Relaxed surfaces of CdSMg3Te3 (R3m)

Miller indices refer to the conventional cell with roughly a = 8.7 Å, c = 10.7 Å. A slab's termination, or an adsorbate's site, needn't be the most stable one. Unless it was free, the lattice is the bulk crystal's, which may come from another functional.

A (11-20) slab (3 Cd, 9 Mg, 3 S and 9 Te atoms), relaxed in r2SCAN+rVV10:
24
Lattice="6.1826 0 0 -0.0598 8.7222 0 0 0 27.3977" pbc="T T F"
Te 5.027 2.809 7.138
Mg 3.025 3.936 8.558
Te 1.645 6.353 8.867
Cd 5.713 0.922 9.045
Mg 0.085 4.138 9.286
S 1.659 2.248 9.636
Mg 2.677 6.448 11.428
Te 4.635 8.473 11.36
Mg 3.073 1.981 11.536
Te 4.523 4.339 11.462
Te 1.451 2.024 13.699
Cd 0.059 4.444 13.699
S 1.572 6.513 13.699
Mg -0.003 8.392 13.699
Mg 3.073 1.981 15.861
Te 4.523 4.339 15.936
Mg 2.677 6.448 15.97
Te 4.635 8.473 16.038
S 1.659 2.248 17.762
Mg 0.085 4.138 18.112
Cd 5.713 0.922 18.353
Te 1.645 6.353 18.531
Mg 3.025 3.936 18.84
Te 5.027 2.809 20.26

A (11-20) slab (5 Cd, 15 Mg, 5 S and 15 Te atoms), relaxed in r2SCAN+rVV10 with the first 12 atoms held:
40
Lattice="6.1826 0 0 -0.0598 8.7222 0 0 0 36.1625" pbc="T T F"
Mg 2.923 6.555 15.701
Te 4.61 0.027 15.825
Te 4.58 4.388 15.955
Mg 2.953 2.194 16.079
Cd 0.038 0.054 18.081
S 1.535 2.187 18.081
Mg 0.114 4.187 18.081
Te 1.566 6.504 18.081
Mg 2.953 2.194 20.084
Te 4.58 4.388 20.208
Te 4.61 0.027 20.337
Mg 2.923 6.555 20.461
Te 5.039 2.919 7.092
Mg 3.031 4.009 8.539
Te 1.664 6.449 8.787
Cd 5.728 1.034 8.988
Mg 0.092 4.253 9.246
S 1.647 2.367 9.676
Te 4.636 8.599 11.293
Te 4.527 4.468 11.412
Mg 2.676 6.569 11.352
Mg 3.089 2.112 11.567
S 1.555 6.6 13.604
Mg 0.023 8.526 13.599
Cd 0.025 4.516 13.668
Te 1.504 2.152 13.778
Te 1.504 2.152 22.384
Cd 0.025 4.516 22.494
S 1.555 6.6 22.558
Mg 0.023 8.526 22.564
Mg 3.089 2.112 24.596
Te 4.527 4.468 24.75
Mg 2.676 6.569 24.811
Te 4.636 8.599 24.869
S 1.647 2.367 26.487
Mg 0.092 4.253 26.916
Cd 5.728 1.034 27.175
Te 1.664 6.449 27.375
Mg 3.031 4.009 27.624
Te 5.039 2.919 29.07

A (11-20) slab (3 Cd, 9 Mg, 3 S and 9 Te atoms), relaxed in r2SCAN+rVV10 with the first 8 atoms held:
24
Lattice="6.1826 0 0 -0.0598 8.7222 0 0 0 25.5245" pbc="T T F"
Mg 2.923 6.555 11.572
Te 4.61 0.027 11.696
Te 4.58 4.388 11.826
Mg 2.953 2.194 11.95
Cd 0.038 0.054 13.952
S 1.535 2.187 13.952
Mg 0.114 4.187 13.952
Te 1.566 6.504 13.952
Te 4.711 4.453 6.964
Te 4.74 8.596 7.048
Mg 3.606 2.152 7.824
Mg 3.203 6.523 7.86
Cd 6.072 4.466 9.402
Mg 0.002 8.523 9.4
Te 1.522 2.161 9.578
S 1.492 6.548 9.57
Mg 2.824 2.179 16.107
Te 4.569 4.328 16.125
Te 4.61 0.068 16.251
Mg 2.96 6.55 16.37
Cd 0.432 4.395 17.977
Mg 0.41 8.602 18.043
S 1.574 6.564 18.337
Te 1.799 2.149 18.704

A (11-20) slab (5 Cd, 15 Mg, 5 S and 15 Te atoms), relaxed in r2SCAN+rVV10 with the first 16 atoms held:
40
Lattice="6.1826 0 0 -0.0598 8.7222 0 0 0 34.2892" pbc="T T F"
Cd 0.038 0.054 13.952
S 1.535 2.187 13.952
Mg 0.114 4.187 13.952
Te 1.566 6.504 13.952
Mg 2.953 2.194 15.955
Te 4.58 4.388 16.079
Te 4.61 0.027 16.208
Mg 2.923 6.555 16.332
Te 1.596 2.143 18.335
Cd 0.008 4.416 18.335
S 1.505 6.548 18.335
Mg 0.084 8.548 18.335
Mg 2.923 6.555 20.337
Te 4.61 0.027 20.461
Te 4.58 4.388 20.59
Mg 2.953 2.194 20.714
Te 4.76 4.437 6.883
Te 4.811 8.571 6.985
Mg 3.696 2.131 7.786
Mg 3.283 6.507 7.839
Cd -0.013 4.463 9.287
Mg 0.086 8.495 9.322
Te 1.585 2.142 9.512
S 1.572 6.531 9.551
Te 4.68 0.027 11.597
Mg 2.974 6.534 11.59
Te 4.659 4.348 11.699
Mg 2.946 2.177 11.919
Cd 0.03 0.063 22.752
S 1.561 2.192 22.788
Mg 0.099 4.184 22.757
Te 1.59 6.511 22.76
Mg 2.844 2.181 24.933
Te 4.581 4.335 24.943
Te 4.625 0.069 25.065
Mg 2.971 6.556 25.181
Cd 0.451 4.393 26.785
Mg 0.423 8.605 26.862
S 1.589 6.566 27.151
Te 1.814 2.149 27.526
